Relaxed structures from a DFT study of these cases:
- the reaction butanal → C4H8O(CH3)* (in which the surface's Si-C bond parts, with what it took from the surface in brackets) on methylated amorphous SiO2 (a model of SiOCH), with 2.8 Si-CH3 and 1.4 OH per nm²
- the reaction O-H* + butanal → O-(butanal·H)* on methylated amorphous SiO2 (a model of SiOCH), with 2.8 Si-CH3 and 1.4 OH per nm²
- butanal adsorbed on methylated amorphous SiO2 (a model of SiOCH), with 2.8 Si-CH3 and 1.4 OH per nm²

They can include metastable forms and reference structures, such as a clean host or a free molecule. Learned potentials proposed many of the starting structures, and made any amorphous part.

A slab (C8H28O57Si29), relaxed in r2SCAN+rVV10 with the first 34 atoms held:
122
Lattice="12.0481 0 0 -0.1842 12.0409 0 0 0 32.5" pbc="T T F"
H 6.495 8.504 6
H 1.397 2.37 6.221
H 5.891 4.253 6.189
H 11.44 11.547 6.236
O 0.269 11.59 6.618
O 0.771 2.226 6.933
O 8.161 3.645 7.092
H 10.634 4.226 7.212
Si 6.606 3.958 7.436
Si 6.571 8.685 7.449
Si 0.771 0.764 7.654
O 7.192 10.182 7.744
H 2.94 4.14 7.884
Si 9.444 3.98 8.027
O 5.941 2.668 8.148
O 7.549 7.546 8.092
O 5.076 8.57 8.086
O 2.237 0.405 8.21
O 6.488 5.182 8.481
O 9.145 0.083 8.704
O 11.695 0.874 8.784
O 9.067 5.368 8.81
O 3.884 10.753 8.875
O 9.703 2.679 8.951
Si 7.654 6.183 8.968
Si 7.948 10.878 9
Si 3.326 0.06 9.346
Si 10.2 1.178 9.301
Si 4.285 9.267 9.312
O 8.806 9.659 9.647
O 2.968 8.441 9.835
O 6.863 11.426 10.101
O 5.329 9.28 10.562
O 2.308 11.819 10.685
Si 3.011 4.297 9.33
O 3.002 5.891 9.472
O 4.472 1.164 9.663
Si 5.365 2.517 9.669
O 4.38 3.746 9.989
O 1.798 3.59 10.145
O 7.304 6.465 10.514
Si 2.843 7.025 10.582
O 6.534 2.634 10.807
O 10.317 1.083 10.903
Si 9.199 9.485 11.217
O 1.399 6.8 11.289
O 11.722 3.25 11.535
O 10.672 10.034 11.502
O 4.13 7.031 11.583
Si 1.291 3.311 11.66
O 9.015 7.97 11.72
Si 7.089 11.471 11.713
Si 10.462 2.324 11.933
O 9.037 3.155 11.875
Si 4.97 8.397 11.915
Si 7.573 2.418 12.036
Si 7.674 7.09 11.951
Si 2 0.293 12.13
O 7.925 0.852 12.059
O 8.167 10.352 12.099
O 1.969 1.929 12.214
O 0.31 11.838 12.329
O 6.407 7.961 12.518
O 1.673 4.576 12.632
Si 1.141 6.123 12.748
O 5.856 11.276 12.742
Si 11.431 10.616 12.805
O 3.984 9.251 12.864
O 7.997 5.956 13.028
O 0.284 9.369 13.298
O 2.727 11.613 13.265
O 10.759 1.817 13.42
O 11.682 6.123 13.353
O 7.05 2.763 13.534
H 9.231 3.888 13.75
O 1.917 7.162 13.743
O 10.422 11.256 13.915
Si 3.349 10.271 13.951
Si 1.129 8.475 14.355
Si 5.959 11.255 14.404
Si 10.318 0.718 14.534
O 9.149 4.271 14.633
Si 8.487 5.765 14.572
H 7.048 9.123 14.713
H 8.267 10.391 14.718
O 8.753 1.014 14.808
O 6.205 0.739 14.931
H 2.121 1.903 14.915
Si 7.371 1.874 14.903
H 4.232 3.249 14.948
Si 11.285 6.479 14.934
O 9.694 6.805 14.95
O 2.284 9.471 14.882
O 4.519 10.729 14.948
H 2.825 4.303 14.958
C 7.263 10.139 15.049
H 6.209 5.463 15.415
O 0.048 7.849 15.381
C 3.361 3.551 15.537
H 11.455 4.153 15.737
C 7.08 6.046 15.718
H 6.801 7.102 15.694
C 2.478 2.349 15.847
O 11.097 0.95 15.91
H 11.981 0.567 16.072
H 4.18 1.03 16.145
H 0.854 5.108 16.126
C 11.811 5.128 16.066
H 7.238 10.153 16.141
H 1.585 2.656 16.398
C 7.231 2.771 16.497
H 6.332 3.386 16.539
H 3.722 4.024 16.454
O 1.2 11.808 16.547
C 3.237 1.299 16.64
H 8.1 3.387 16.709
H 7.33 5.793 16.749
C 2.521 0.019 16.888
H 11.433 5.309 17.075
H 7.148 2.008 17.276
H 2.922 11.284 17.418
H 3.552 1.679 17.624

A slab (C8H28O57Si29), relaxed in r2SCAN+rVV10 with the first 34 atoms held:
122
Lattice="12.0481 0 0 -0.1842 12.0409 0 0 0 32.5" pbc="T T F"
H 6.495 8.504 6
H 1.397 2.37 6.221
H 5.891 4.253 6.189
H 11.44 11.547 6.236
O 0.269 11.59 6.618
O 0.771 2.226 6.933
O 8.161 3.645 7.092
H 10.634 4.226 7.212
Si 6.606 3.958 7.436
Si 6.571 8.685 7.449
Si 0.771 0.764 7.654
O 7.192 10.182 7.744
H 2.94 4.14 7.884
Si 9.444 3.98 8.027
O 5.941 2.668 8.148
O 7.549 7.546 8.092
O 5.076 8.57 8.086
O 2.237 0.405 8.21
O 6.488 5.182 8.481
O 9.145 0.083 8.704
O 11.695 0.874 8.784
O 9.067 5.368 8.81
O 3.884 10.753 8.875
O 9.703 2.679 8.951
Si 7.654 6.183 8.968
Si 7.948 10.878 9
Si 3.326 0.06 9.346
Si 10.2 1.178 9.301
Si 4.285 9.267 9.312
O 8.806 9.659 9.647
O 2.968 8.441 9.835
O 6.863 11.426 10.101
O 5.329 9.28 10.562
O 2.308 11.819 10.685
Si 3.015 4.303 9.333
O 3.013 5.897 9.474
O 4.474 1.164 9.662
Si 5.367 2.514 9.67
O 4.384 3.745 9.99
O 1.801 3.611 10.159
O 7.311 6.464 10.518
Si 2.847 7.026 10.588
O 6.538 2.622 10.812
O 10.323 1.085 10.904
Si 9.213 9.48 11.206
O 1.408 6.789 11.304
O 10.698 10.023 11.439
O 11.731 3.254 11.554
O 4.135 7.036 11.589
Si 1.303 3.323 11.675
O 9.027 7.969 11.72
Si 7.1 11.462 11.713
Si 10.471 2.325 11.933
O 9.045 3.152 11.873
Si 4.969 8.405 11.921
Si 7.583 2.409 12.037
Si 7.679 7.096 11.952
Si 2.012 0.306 12.131
O 7.937 0.843 12.073
O 8.191 10.353 12.092
O 1.984 1.94 12.215
O 0.313 11.862 12.318
O 6.412 7.967 12.516
O 1.678 4.578 12.661
Si 11.449 10.612 12.741
O 5.873 11.254 12.742
Si 1.153 6.127 12.774
O 3.978 9.256 12.868
O 8.012 5.97 13.038
O 0.323 9.381 13.226
O 2.743 11.629 13.258
O 10.755 1.804 13.424
O 11.688 6.13 13.376
O 7.086 2.758 13.542
H 9.211 3.887 13.747
O 1.921 7.184 13.755
O 10.381 11.218 13.819
Si 3.358 10.292 13.956
Si 1.138 8.513 14.329
Si 5.976 11.233 14.407
Si 10.324 0.653 14.482
O 9.181 4.284 14.628
Si 8.503 5.774 14.579
H 7.074 9.102 14.693
H 8.289 10.37 14.724
O 6.249 0.714 14.925
O 8.803 1.033 14.883
Si 7.385 1.863 14.911
Si 11.305 6.544 14.939
O 2.267 9.52 14.881
O 4.54 10.715 14.947
O 9.709 6.801 14.984
C 7.283 10.113 15.045
O 0.016 7.94 15.337
H 6.231 5.446 15.434
H 1.609 3.594 15.646
H 11.182 3.605 15.604
C 7.092 6.051 15.721
H 6.795 7.101 15.669
O 11.283 0.651 15.783
O 11.907 5.499 15.994
H 7.247 10.111 16.137
C 11.719 4.14 16.394
H 11.101 1.288 16.478
C 7.184 2.788 16.483
H 6.219 3.296 16.508
C 1.05 3.539 16.581
H 7.971 3.514 16.664
H 7.344 5.833 16.76
H 0.997 2.49 16.873
H 7.187 2.056 17.294
H 1.598 4.092 17.348
H 9.836 2.296 17.397
H 9.98 4.762 17.459
C 10.873 4.159 17.661
C 10.439 2.791 18.169
H 11.317 2.164 18.362
H 11.434 4.687 18.44
H 8.711 3.484 19.275
C 9.606 2.881 19.441
H 9.289 1.896 19.784
H 10.177 3.35 20.245

A slab (C8H28O57Si29), relaxed in r2SCAN+rVV10 with the first 34 atoms held:
122
Lattice="12.0481 0 0 -0.1842 12.0409 0 0 0 32.5" pbc="T T F"
H 6.495 8.504 6
H 1.397 2.37 6.221
H 5.891 4.253 6.189
H 11.44 11.547 6.236
O 0.269 11.59 6.618
O 0.771 2.226 6.933
O 8.161 3.645 7.092
H 10.634 4.226 7.212
Si 6.606 3.958 7.436
Si 6.571 8.685 7.449
Si 0.771 0.764 7.654
O 7.192 10.182 7.744
H 2.94 4.14 7.884
Si 9.444 3.98 8.027
O 5.941 2.668 8.148
O 7.549 7.546 8.092
O 5.076 8.57 8.086
O 2.237 0.405 8.21
O 6.488 5.182 8.481
O 9.145 0.083 8.704
O 11.695 0.874 8.784
O 9.067 5.368 8.81
O 3.884 10.753 8.875
O 9.703 2.679 8.951
Si 7.654 6.183 8.968
Si 7.948 10.878 9
Si 3.326 0.06 9.346
Si 10.2 1.178 9.301
Si 4.285 9.267 9.312
O 8.806 9.659 9.647
O 2.968 8.441 9.835
O 6.863 11.426 10.101
O 5.329 9.28 10.562
O 2.308 11.819 10.685
Si 3.014 4.296 9.33
O 3.011 5.891 9.469
O 4.473 1.164 9.664
Si 5.367 2.515 9.669
O 4.381 3.744 9.991
O 1.8 3.592 10.146
O 7.306 6.462 10.516
Si 2.848 7.023 10.579
O 6.537 2.635 10.806
O 10.323 1.085 10.903
Si 9.197 9.484 11.217
O 1.404 6.789 11.284
O 11.727 3.251 11.545
O 10.672 10.03 11.498
O 4.133 7.032 11.584
Si 1.296 3.309 11.661
O 9.017 7.969 11.719
Si 7.09 11.475 11.715
Si 10.466 2.323 11.937
O 9.043 3.157 11.876
Si 4.973 8.398 11.916
Si 7.578 2.419 12.034
Si 7.675 7.089 11.952
Si 1.996 0.288 12.128
O 7.934 0.854 12.053
O 8.164 10.351 12.098
O 1.969 1.924 12.215
O 0.307 11.831 12.332
O 6.41 7.962 12.517
O 1.69 4.569 12.636
Si 1.157 6.118 12.747
O 5.858 11.295 12.747
Si 11.428 10.608 12.804
O 3.994 9.252 12.872
O 7.999 5.963 13.037
O 0.276 9.358 13.302
O 2.725 11.607 13.258
O 10.759 1.809 13.424
O 11.701 6.111 13.356
O 7.055 2.767 13.53
H 9.225 3.898 13.745
O 1.932 7.165 13.733
O 10.412 11.247 13.907
Si 3.351 10.272 13.954
Si 1.137 8.471 14.353
Si 5.951 11.28 14.412
Si 10.311 0.706 14.533
O 9.155 4.278 14.631
Si 8.505 5.778 14.577
H 7.016 9.143 14.736
H 8.255 10.391 14.71
O 8.747 1.007 14.805
H 3.499 1.648 14.819
O 6.19 0.764 14.94
Si 7.373 1.881 14.905
H 4.498 3.95 14.891
Si 11.306 6.467 14.937
O 9.72 6.809 14.944
O 2.281 9.477 14.88
O 4.511 10.75 14.949
H 2.867 4.584 15.013
H 1.822 2.17 15.101
C 7.252 10.159 15.057
H 6.225 5.559 15.446
O 0.073 7.832 15.388
C 2.756 1.887 15.592
C 3.711 4.222 15.601
H 11.47 4.134 15.725
C 7.127 6.089 15.748
H 6.903 7.158 15.757
O 11.094 0.922 15.909
H 11.997 0.569 16.056
H 0.864 5.091 16.139
C 11.822 5.108 16.066
H 7.241 10.187 16.15
H 4.07 5.047 16.218
C 2.563 0.644 16.388
O 1.523 0.026 16.494
C 7.264 2.796 16.491
C 3.313 3.025 16.453
H 6.424 3.49 16.508
H 8.178 3.34 16.714
H 7.384 5.798 16.767
H 3.463 0.279 16.92
H 4.181 2.659 17.013
H 11.433 5.279 17.072
H 2.563 3.32 17.194
H 7.1 2.053 17.275

A slab (C8H28O57Si29), relaxed in r2SCAN+rVV10 with the first 34 atoms held:
122
Lattice="12.0481 0 0 -0.1842 12.0409 0 0 0 32.5" pbc="T T F"
H 6.495 8.504 6
H 1.397 2.37 6.221
H 5.891 4.253 6.189
H 11.44 11.547 6.236
O 0.269 11.59 6.618
O 0.771 2.226 6.933
O 8.161 3.645 7.092
H 10.634 4.226 7.212
Si 6.606 3.958 7.436
Si 6.571 8.685 7.449
Si 0.771 0.764 7.654
O 7.192 10.182 7.744
H 2.94 4.14 7.884
Si 9.444 3.98 8.027
O 5.941 2.668 8.148
O 7.549 7.546 8.092
O 5.076 8.57 8.086
O 2.237 0.405 8.21
O 6.488 5.182 8.481
O 9.145 0.083 8.704
O 11.695 0.874 8.784
O 9.067 5.368 8.81
O 3.884 10.753 8.875
O 9.703 2.679 8.951
Si 7.654 6.183 8.968
Si 7.948 10.878 9
Si 3.326 0.06 9.346
Si 10.2 1.178 9.301
Si 4.285 9.267 9.312
O 8.806 9.659 9.647
O 2.968 8.441 9.835
O 6.863 11.426 10.101
O 5.329 9.28 10.562
O 2.308 11.819 10.685
Si 3.003 4.291 9.332
O 2.962 5.882 9.5
O 4.473 1.166 9.665
Si 5.366 2.52 9.672
O 4.379 3.75 9.988
O 1.793 3.553 10.127
O 7.302 6.468 10.513
Si 2.83 7.032 10.598
O 6.539 2.641 10.812
O 10.334 1.086 10.903
Si 9.206 9.479 11.209
O 1.395 6.83 11.334
O 10.694 10.012 11.457
O 11.742 3.253 11.585
O 4.129 7.036 11.586
Si 1.317 3.309 11.659
O 9.015 7.969 11.721
Si 7.098 11.469 11.714
Si 10.479 2.317 11.944
O 9.058 3.15 11.88
Si 4.965 8.404 11.919
Si 7.587 2.42 12.037
Si 7.668 7.093 11.95
Si 2.013 0.295 12.133
O 7.932 0.853 12.054
O 8.195 10.364 12.095
O 1.982 1.927 12.221
O 0.321 11.831 12.33
O 6.406 7.97 12.517
O 1.747 4.586 12.59
O 5.874 11.263 12.747
Si 1.189 6.112 12.788
Si 11.46 10.58 12.757
O 3.974 9.255 12.869
O 7.99 5.956 13.026
O 0.325 9.339 13.235
O 2.743 11.626 13.265
O 10.764 1.769 13.426
O 11.753 6.048 13.449
O 7.093 2.767 13.543
H 9.258 3.914 13.728
O 1.96 7.165 13.774
O 10.428 11.185 13.875
Si 3.359 10.288 13.96
Si 1.154 8.482 14.34
Si 5.969 11.25 14.414
Si 10.31 0.638 14.492
H 0.473 3.454 14.507
O 9.243 4.32 14.605
Si 8.526 5.791 14.558
H 7.035 9.11 14.73
H 8.275 10.355 14.72
O 8.77 0.977 14.811
O 6.222 0.735 14.926
Si 7.389 1.857 14.904
O 9.711 6.867 14.894
O 2.261 9.521 14.886
Si 11.292 6.52 14.976
O 4.535 10.719 14.952
C 7.268 10.124 15.058
O 0.046 7.904 15.361
C 0.852 3.523 15.524
H 1.752 4.14 15.524
H 6.284 5.417 15.466
C 7.138 6.04 15.733
H 6.818 7.083 15.691
H 1.116 2.516 15.85
O 11.136 0.782 15.878
H 11.795 0.115 16.075
O 11.673 5.507 16.146
H 10.888 3.611 16.247
H 7.247 10.143 16.151
C 11.841 4.11 16.435
C 7.296 2.763 16.493
H 6.37 3.332 16.576
H 8.141 3.425 16.655
H 7.423 5.824 16.763
H 7.289 2.007 17.282
H 2.278 4.097 17.837
C 0.126 3.995 17.915
H 1.483 5.655 17.966
H 0.116 2.93 18.173
C 1.452 4.623 18.326
H 11.361 4.463 18.481
C 1.656 4.593 19.835
H 2.61 5.039 20.12
H 1.64 3.568 20.215
H 0.864 5.145 20.347

A slab (C8H28O57Si29), relaxed in r2SCAN+rVV10 with the first 34 atoms held:
122
Lattice="12.0481 0 0 -0.1842 12.0409 0 0 0 32.5" pbc="T T F"
H 6.495 8.504 6
H 1.397 2.37 6.221
H 5.891 4.253 6.189
H 11.44 11.547 6.236
O 0.269 11.59 6.618
O 0.771 2.226 6.933
O 8.161 3.645 7.092
H 10.634 4.226 7.212
Si 6.606 3.958 7.436
Si 6.571 8.685 7.449
Si 0.771 0.764 7.654
O 7.192 10.182 7.744
H 2.94 4.14 7.884
Si 9.444 3.98 8.027
O 5.941 2.668 8.148
O 7.549 7.546 8.092
O 5.076 8.57 8.086
O 2.237 0.405 8.21
O 6.488 5.182 8.481
O 9.145 0.083 8.704
O 11.695 0.874 8.784
O 9.067 5.368 8.81
O 3.884 10.753 8.875
O 9.703 2.679 8.951
Si 7.654 6.183 8.968
Si 7.948 10.878 9
Si 3.326 0.06 9.346
Si 10.2 1.178 9.301
Si 4.285 9.267 9.312
O 8.806 9.659 9.647
O 2.968 8.441 9.835
O 6.863 11.426 10.101
O 5.329 9.28 10.562
O 2.308 11.819 10.685
Si 3.011 4.296 9.331
O 3.005 5.89 9.477
O 4.474 1.163 9.664
Si 5.366 2.516 9.671
O 4.38 3.744 9.99
O 1.797 3.588 10.143
O 7.306 6.462 10.517
Si 2.846 7.026 10.583
O 6.535 2.637 10.812
O 10.325 1.082 10.902
Si 9.204 9.479 11.211
O 1.402 6.806 11.291
O 11.725 3.252 11.545
O 10.687 10.015 11.468
O 4.131 7.036 11.588
Si 1.294 3.314 11.66
O 9.017 7.966 11.72
Si 7.096 11.467 11.714
Si 10.47 2.318 11.937
O 9.046 3.151 11.878
Si 4.969 8.403 11.919
O 7.935 0.849 12.043
Si 7.581 2.412 12.034
Si 7.673 7.091 11.954
Si 2.001 0.297 12.129
O 8.179 10.351 12.095
O 1.969 1.931 12.215
O 0.315 11.829 12.324
O 6.407 7.967 12.518
O 1.683 4.581 12.624
Si 1.156 6.126 12.75
Si 11.439 10.595 12.775
O 5.869 11.276 12.75
O 3.984 9.258 12.872
O 7.993 5.966 13.042
O 0.295 9.349 13.268
O 2.731 11.626 13.267
O 10.768 1.794 13.421
O 11.697 6.131 13.353
O 7.076 2.744 13.541
H 9.223 3.897 13.718
O 1.936 7.166 13.745
O 10.408 11.215 13.869
Si 3.35 10.285 13.955
Si 1.137 8.477 14.344
Si 5.961 11.252 14.414
Si 10.325 0.669 14.507
H 2.961 3.58 14.619
O 9.172 4.271 14.608
Si 8.507 5.765 14.577
H 7 9.102 14.744
H 8.253 10.337 14.704
O 8.754 0.932 14.777
H 4.714 3.668 14.752
O 6.215 0.735 14.945
Si 7.408 1.84 14.899
Si 11.306 6.479 14.936
O 2.265 9.502 14.883
O 9.715 6.801 14.958
O 4.515 10.742 14.954
H 3.722 5.085 15.118
C 7.249 10.117 15.058
C 3.775 3.998 15.209
O 0.06 7.857 15.377
H 6.239 5.467 15.463
H 6.852 7.096 15.75
H 11.404 4.171 15.794
C 7.122 6.038 15.753
O 11.113 0.839 15.887
H -0.017 1.187 15.879
O 1.493 1.911 15.955
H 0.896 5.017 15.982
C 11.858 5.127 16.052
H 7.245 10.149 16.15
H 4.555 1.586 16.261
H 2.504 0.234 16.43
C 2.486 1.34 16.362
C 7.353 2.741 16.496
H 6.527 3.449 16.545
H 8.282 3.268 16.695
C 3.677 3.554 16.663
C 3.719 2.039 16.81
H 7.396 5.771 16.774
H 2.747 3.925 17.103
H 11.618 5.361 17.091
H 4.491 3.99 17.25
H 7.201 1.993 17.278
H 3.876 1.723 17.851

A slab (C8H28O57Si29), relaxed in r2SCAN+rVV10 with the first 34 atoms held:
122
Lattice="12.0481 0 0 -0.1842 12.0409 0 0 0 32.5" pbc="T T F"
H 6.495 8.504 6
H 1.397 2.37 6.221
H 5.891 4.253 6.189
H 11.44 11.547 6.236
O 0.269 11.59 6.618
O 0.771 2.226 6.933
O 8.161 3.645 7.092
H 10.634 4.226 7.212
Si 6.606 3.958 7.436
Si 6.571 8.685 7.449
Si 0.771 0.764 7.654
O 7.192 10.182 7.744
H 2.94 4.14 7.884
Si 9.444 3.98 8.027
O 5.941 2.668 8.148
O 7.549 7.546 8.092
O 5.076 8.57 8.086
O 2.237 0.405 8.21
O 6.488 5.182 8.481
O 9.145 0.083 8.704
O 11.695 0.874 8.784
O 9.067 5.368 8.81
O 3.884 10.753 8.875
O 9.703 2.679 8.951
Si 7.654 6.183 8.968
Si 7.948 10.878 9
Si 3.326 0.06 9.346
Si 10.2 1.178 9.301
Si 4.285 9.267 9.312
O 8.806 9.659 9.647
O 2.968 8.441 9.835
O 6.863 11.426 10.101
O 5.329 9.28 10.562
O 2.308 11.819 10.685
Si 3.016 4.299 9.33
O 3.019 5.894 9.464
O 4.473 1.163 9.661
Si 5.366 2.514 9.669
O 4.383 3.744 9.99
O 1.801 3.602 10.149
O 7.312 6.46 10.519
Si 2.853 7.022 10.577
O 6.535 2.624 10.807
O 10.319 1.086 10.903
Si 9.199 9.483 11.214
O 1.409 6.794 11.28
O 11.723 3.259 11.53
O 10.674 10.036 11.482
O 4.136 7.031 11.583
Si 1.294 3.317 11.663
O 9.019 7.969 11.725
Si 7.09 11.469 11.714
Si 10.46 2.338 11.919
O 9.034 3.161 11.86
Si 4.969 8.401 11.919
Si 7.576 2.415 12.036
Si 7.678 7.087 11.956
Si 2.002 0.297 12.131
O 7.93 0.848 12.07
O 8.171 10.351 12.097
O 1.968 1.933 12.21
O 0.307 11.848 12.326
O 6.409 7.959 12.518
O 1.671 4.579 12.639
Si 1.148 6.125 12.74
O 5.857 11.265 12.739
Si 11.429 10.621 12.783
O 3.976 9.246 12.87
O 8.011 5.96 13.041
O 11.667 6.156 13.3
O 0.277 9.374 13.281
O 2.728 11.611 13.258
O 10.744 1.831 13.412
O 7.065 2.766 13.535
O 1.908 7.172 13.739
H 9.263 3.867 13.793
O 10.395 11.25 13.882
Si 3.35 10.279 13.958
Si 1.127 8.489 14.34
Si 5.96 11.246 14.404
Si 10.316 0.706 14.494
Si 8.493 5.755 14.585
O 9.144 4.259 14.668
H 7.072 9.119 14.689
H 8.276 10.399 14.732
O 6.223 0.728 14.92
O 8.776 1.041 14.853
Si 7.366 1.874 14.905
Si 11.294 6.504 14.867
O 2.264 9.492 14.884
O 4.527 10.715 14.948
O 9.708 6.789 14.97
C 7.27 10.132 15.044
H 6.22 5.466 15.444
O 0.028 7.867 15.359
O 11.831 5.254 15.737
C 7.091 6.056 15.732
H 6.812 7.111 15.686
O 11.254 0.794 15.809
H 7.228 10.128 16.136
H 11.262 1.634 16.275
C 7.179 2.773 16.494
H 6.239 3.325 16.526
H 7.997 3.454 16.708
H 7.344 5.825 16.767
H 1.985 4.834 17.024
H 1.598 6.548 17.086
H 10.527 3.651 17.248
C 11.956 5.253 17.17
H 7.137 2.013 17.279
H 0.188 3.135 17.337
C 1.354 5.576 17.524
H 11.291 6.021 17.586
C 11.511 3.889 17.66
H 11.45 3.856 18.748
C 1.66 5.607 19.02
H 2.723 5.83 19.141
H 0.928 7.625 19.33
H 1.512 4.613 19.454
H 11.828 6.379 19.814
C 0.84 6.637 19.79
H 1.178 6.718 20.823

A slab (C4H20O56Si29), relaxed in r2SCAN+rVV10 with the first 34 atoms held:
109
Lattice="12.0481 0 0 -0.1842 12.0409 0 0 0 32.5" pbc="T T F"
H 6.495 8.504 6
H 1.397 2.37 6.221
H 5.891 4.253 6.189
H 11.44 11.547 6.236
O 0.269 11.59 6.618
O 0.771 2.226 6.933
O 8.161 3.645 7.092
H 10.634 4.226 7.212
Si 6.606 3.958 7.436
Si 6.571 8.685 7.449
Si 0.771 0.764 7.654
O 7.192 10.182 7.744
H 2.94 4.14 7.884
Si 9.444 3.98 8.027
O 5.941 2.668 8.148
O 7.549 7.546 8.092
O 5.076 8.57 8.086
O 2.237 0.405 8.21
O 6.488 5.182 8.481
O 9.145 0.083 8.704
O 11.695 0.874 8.784
O 9.067 5.368 8.81
O 3.884 10.753 8.875
O 9.703 2.679 8.951
Si 7.654 6.183 8.968
Si 7.948 10.878 9
Si 3.326 0.06 9.346
Si 10.2 1.178 9.301
Si 4.285 9.267 9.312
O 8.806 9.659 9.647
O 2.968 8.441 9.835
O 6.863 11.426 10.101
O 5.329 9.28 10.562
O 2.308 11.819 10.685
Si 3.014 4.297 9.331
O 3.009 5.892 9.47
O 4.473 1.164 9.663
Si 5.367 2.515 9.67
O 4.382 3.745 9.99
O 1.801 3.596 10.151
O 7.306 6.465 10.516
Si 2.849 7.024 10.582
O 6.538 2.629 10.808
O 10.324 1.084 10.903
Si 9.202 9.482 11.212
O 1.408 6.794 11.293
O 11.728 3.254 11.549
O 10.681 10.029 11.476
O 4.136 7.033 11.583
Si 1.3 3.315 11.668
O 9.018 7.969 11.72
Si 7.092 11.467 11.715
Si 10.468 2.326 11.933
O 9.043 3.152 11.875
Si 4.968 8.402 11.919
Si 7.578 2.414 12.038
Si 7.673 7.092 11.952
Si 2.008 0.295 12.131
O 7.93 0.848 12.063
O 8.18 10.356 12.097
O 1.97 1.929 12.216
O 0.317 11.833 12.333
O 6.408 7.967 12.518
O 1.688 4.574 12.643
O 5.862 11.263 12.743
Si 1.159 6.121 12.756
Si 11.439 10.602 12.779
O 3.972 9.249 12.866
O 7.999 5.962 13.034
O 0.282 9.353 13.278
O 2.734 11.618 13.264
O 10.763 1.802 13.419
O 11.699 6.126 13.358
O 7.068 2.763 13.537
H 9.22 3.893 13.744
O 1.934 7.169 13.745
O 10.42 11.233 13.892
Si 3.353 10.279 13.957
Si 1.135 8.476 14.346
Si 5.962 11.249 14.41
Si 10.307 0.689 14.505
O 9.165 4.28 14.628
Si 8.498 5.773 14.575
H 7.053 9.117 14.717
H 8.274 10.381 14.719
O 8.767 1.014 14.83
O 6.217 0.732 14.923
Si 7.37 1.87 14.908
Si 11.298 6.482 14.937
O 9.708 6.811 14.95
O 2.258 9.504 14.882
O 4.529 10.713 14.949
C 7.27 10.133 15.052
H 6.226 5.473 15.431
O 0.056 7.858 15.379
H 11.459 4.162 15.743
C 7.099 6.055 15.728
H 6.821 7.111 15.705
O 11.122 0.871 15.891
H 11.965 0.428 15.993
H 0.873 5.1 16.111
C 11.83 5.133 16.068
H 7.246 10.148 16.144
C 7.233 2.773 16.496
H 6.328 3.378 16.538
H 8.096 3.399 16.702
H 7.354 5.804 16.758
H 11.468 5.317 17.082
H 7.157 2.014 17.279

A slab (C4H20O56Si29), relaxed in r2SCAN+rVV10 with the first 34 atoms held:
109
Lattice="12.0481 0 0 -0.1842 12.0409 0 0 0 32.5" pbc="T T F"
H 6.495 8.504 6
H 1.397 2.37 6.221
H 5.891 4.253 6.189
H 11.44 11.547 6.236
O 0.269 11.59 6.618
O 0.771 2.226 6.933
O 8.161 3.645 7.092
H 10.634 4.226 7.212
Si 6.606 3.958 7.436
Si 6.571 8.685 7.449
Si 0.771 0.764 7.654
O 7.192 10.182 7.744
H 2.94 4.14 7.884
Si 9.444 3.98 8.027
O 5.941 2.668 8.148
O 7.549 7.546 8.092
O 5.076 8.57 8.086
O 2.237 0.405 8.21
O 6.488 5.182 8.481
O 9.145 0.083 8.704
O 11.695 0.874 8.784
O 9.067 5.368 8.81
O 3.884 10.753 8.875
O 9.703 2.679 8.951
Si 7.654 6.183 8.968
Si 7.948 10.878 9
Si 3.326 0.06 9.346
Si 10.2 1.178 9.301
Si 4.285 9.267 9.312
O 8.806 9.659 9.647
O 2.968 8.441 9.835
O 6.863 11.426 10.101
O 5.329 9.28 10.562
O 2.308 11.819 10.685
Si 3.013 4.298 9.331
O 3.01 5.892 9.468
O 4.473 1.163 9.663
Si 5.367 2.515 9.67
O 4.381 3.744 9.99
O 1.799 3.598 10.151
O 7.307 6.466 10.516
Si 2.85 7.023 10.581
O 6.539 2.631 10.806
O 10.325 1.085 10.904
Si 9.202 9.483 11.212
O 1.409 6.792 11.292
O 10.68 10.032 11.476
O 11.729 3.253 11.552
O 4.138 7.031 11.581
Si 1.301 3.314 11.669
O 9.019 7.971 11.721
Si 7.091 11.468 11.715
Si 10.468 2.325 11.934
O 9.044 3.152 11.876
Si 4.969 8.401 11.918
Si 7.577 2.415 12.037
Si 7.675 7.093 11.953
Si 2.009 0.295 12.132
O 7.929 0.849 12.061
O 8.18 10.357 12.097
O 1.972 1.928 12.215
O 0.318 11.833 12.337
O 6.409 7.968 12.517
O 1.69 4.574 12.644
O 5.862 11.263 12.743
Si 1.161 6.12 12.755
Si 11.439 10.602 12.78
O 3.972 9.247 12.866
O 8.001 5.963 13.034
O 0.281 9.351 13.277
O 2.737 11.618 13.263
O 10.762 1.801 13.421
O 11.701 6.125 13.358
O 7.065 2.766 13.535
H 9.212 3.89 13.744
O 1.935 7.169 13.744
O 10.421 11.231 13.896
Si 3.355 10.279 13.957
Si 1.136 8.475 14.345
Si 5.962 11.251 14.41
Si 10.303 0.688 14.505
O 9.165 4.279 14.627
Si 8.5 5.773 14.575
H 7.056 9.122 14.724
H 8.276 10.387 14.716
O 8.76 1.014 14.822
O 6.211 0.736 14.921
Si 7.366 1.871 14.905
Si 11.3 6.48 14.937
O 2.259 9.504 14.881
O 4.53 10.711 14.949
O 9.71 6.809 14.952
C 7.273 10.14 15.053
H 6.226 5.477 15.432
O 0.058 7.857 15.379
H 11.463 4.161 15.745
C 7.1 6.058 15.729
H 6.824 7.114 15.702
O 11.11 0.872 15.895
H 11.928 0.391 16.023
H 0.878 5.099 16.108
C 11.834 5.132 16.067
H 7.251 10.159 16.146
C 7.23 2.774 16.494
H 6.325 3.38 16.536
H 8.093 3.401 16.698
H 7.354 5.809 16.759
H 11.475 5.318 17.082
H 7.157 2.017 17.277
